Relaxed structures from a DFT study of gaseous SiH; name: silylidyne radical

They can include metastable forms and fragments. An ion may have rearranged or come apart. Learned potentials proposed many of the starting structures.

The neutral form of SiH (1 H and 1 Si atoms, doublet), relaxed in ωB97X-D3(BJ):
2
pbc="F F F"
Si 0.204 -0.345 -0.649
H -0.204 0.345 0.649

The cation of SiH (1 H and 1 Si atoms, charge +1, singlet), relaxed in ωB97X-D3(BJ):
2
pbc="F F F"
Si 0.165 -0.343 -0.652
H -0.165 0.343 0.652

The anion of SiH (1 H and 1 Si atoms, charge -1, triplet), relaxed in ωB97X-D3(BJ):
2
pbc="F F F"
Si 0.195 -0.364 -0.657
H -0.195 0.364 0.657
